Relaxed structures from a DFT study of a single Cu adatom on monolayer MoSe2

They can include metastable forms and reference structures, such as a clean host or a free molecule. Learned potentials proposed many of the starting structures, and made any amorphous part.

A clean slab (16 Mo and 32 Se atoms), relaxed in r2SCAN+rVV10:
48
Lattice="13.2152 0 0 6.6076 11.4447 0 0 0 18.8" pbc="T T F"
Se 1.652 0.954 2
Se 4.956 0.954 2
Se 8.259 0.954 2
Se 11.563 0.954 2
Se 3.304 3.815 2
Se 6.608 3.815 2
Se 9.911 3.815 2
Se 13.215 3.815 2
Se 4.956 6.676 2
Se 8.259 6.676 2
Se 11.563 6.676 2
Se 14.867 6.676 2
Se 6.608 9.537 2
Se 9.911 9.537 2
Se 13.215 9.537 2
Se 16.519 9.537 2
Mo 0 0 3.657
Mo 3.304 0 3.657
Mo 6.608 0 3.657
Mo 9.911 0 3.657
Mo 1.652 2.861 3.657
Mo 4.956 2.861 3.657
Mo 8.259 2.861 3.657
Mo 11.563 2.861 3.657
Mo 3.304 5.722 3.657
Mo 6.608 5.722 3.657
Mo 9.911 5.722 3.657
Mo 13.215 5.722 3.657
Mo 4.956 8.584 3.657
Mo 8.259 8.584 3.657
Mo 11.563 8.584 3.657
Mo 14.867 8.584 3.657
Se 1.652 0.954 5.314
Se 4.956 0.954 5.314
Se 8.259 0.954 5.314
Se 11.563 0.954 5.314
Se 3.304 3.815 5.314
Se 6.608 3.815 5.314
Se 9.911 3.815 5.314
Se 13.215 3.815 5.314
Se 4.956 6.676 5.314
Se 8.259 6.676 5.314
Se 11.563 6.676 5.314
Se 14.867 6.676 5.314
Se 6.608 9.537 5.314
Se 9.911 9.537 5.314
Se 13.215 9.537 5.314
Se 16.519 9.537 5.314

A clean slab (16 Mo and 32 Se atoms), relaxed in rev-vdW-DF2:
48
Lattice="13.2148 0 0 6.6074 11.4444 0 0 0 18.7994" pbc="T T F"
Se 1.652 0.954 1.985
Se 4.956 0.954 1.985
Se 8.259 0.954 1.985
Se 11.563 0.954 1.985
Se 3.304 3.815 1.985
Se 6.607 3.815 1.985
Se 9.911 3.815 1.985
Se 13.215 3.815 1.985
Se 4.956 6.676 1.985
Se 8.259 6.676 1.985
Se 11.563 6.676 1.985
Se 14.867 6.676 1.985
Se 6.607 9.537 1.985
Se 9.911 9.537 1.985
Se 13.215 9.537 1.985
Se 16.518 9.537 1.985
Mo 0 0 3.657
Mo 3.304 0 3.657
Mo 6.607 0 3.657
Mo 9.911 0 3.657
Mo 1.652 2.861 3.657
Mo 4.956 2.861 3.657
Mo 8.259 2.861 3.657
Mo 11.563 2.861 3.657
Mo 3.304 5.722 3.657
Mo 6.607 5.722 3.657
Mo 9.911 5.722 3.657
Mo 13.215 5.722 3.657
Mo 4.956 8.583 3.657
Mo 8.259 8.583 3.657
Mo 11.563 8.583 3.657
Mo 14.867 8.583 3.657
Se 1.652 0.954 5.329
Se 4.956 0.954 5.329
Se 8.259 0.954 5.329
Se 11.563 0.954 5.329
Se 3.304 3.815 5.329
Se 6.607 3.815 5.329
Se 9.911 3.815 5.329
Se 13.215 3.815 5.329
Se 4.956 6.676 5.329
Se 8.259 6.676 5.329
Se 11.563 6.676 5.329
Se 14.867 6.676 5.329
Se 6.607 9.537 5.329
Se 9.911 9.537 5.329
Se 13.215 9.537 5.329
Se 16.518 9.537 5.329

A clean slab (16 Mo and 32 Se atoms), relaxed in PBEsol:
48
Lattice="13.0708 0 0 6.5354 11.3196 0 0 0 18.5945" pbc="T T F"
Se 1.634 0.943 1.954
Se 4.902 0.943 1.954
Se 8.169 0.943 1.954
Se 11.437 0.943 1.954
Se 3.268 3.773 1.954
Se 6.535 3.773 1.954
Se 9.803 3.773 1.954
Se 13.071 3.773 1.954
Se 4.902 6.603 1.954
Se 8.169 6.603 1.954
Se 11.437 6.603 1.954
Se 14.705 6.603 1.954
Se 6.535 9.433 1.954
Se 9.803 9.433 1.954
Se 13.071 9.433 1.954
Se 16.338 9.433 1.954
Mo 0 0 3.617
Mo 3.268 0 3.617
Mo 6.535 0 3.617
Mo 9.803 0 3.617
Mo 1.634 2.83 3.617
Mo 4.902 2.83 3.617
Mo 8.169 2.83 3.617
Mo 11.437 2.83 3.617
Mo 3.268 5.66 3.617
Mo 6.535 5.66 3.617
Mo 9.803 5.66 3.617
Mo 13.071 5.66 3.617
Mo 4.902 8.49 3.617
Mo 8.169 8.49 3.617
Mo 11.437 8.49 3.617
Mo 14.705 8.49 3.617
Se 1.634 0.943 5.28
Se 4.902 0.943 5.28
Se 8.169 0.943 5.28
Se 11.437 0.943 5.28
Se 3.268 3.773 5.28
Se 6.535 3.773 5.28
Se 9.803 3.773 5.28
Se 13.071 3.773 5.28
Se 4.902 6.603 5.28
Se 8.169 6.603 5.28
Se 11.437 6.603 5.28
Se 14.705 6.603 5.28
Se 6.535 9.433 5.28
Se 9.803 9.433 5.28
Se 13.071 9.433 5.28
Se 16.338 9.433 5.28
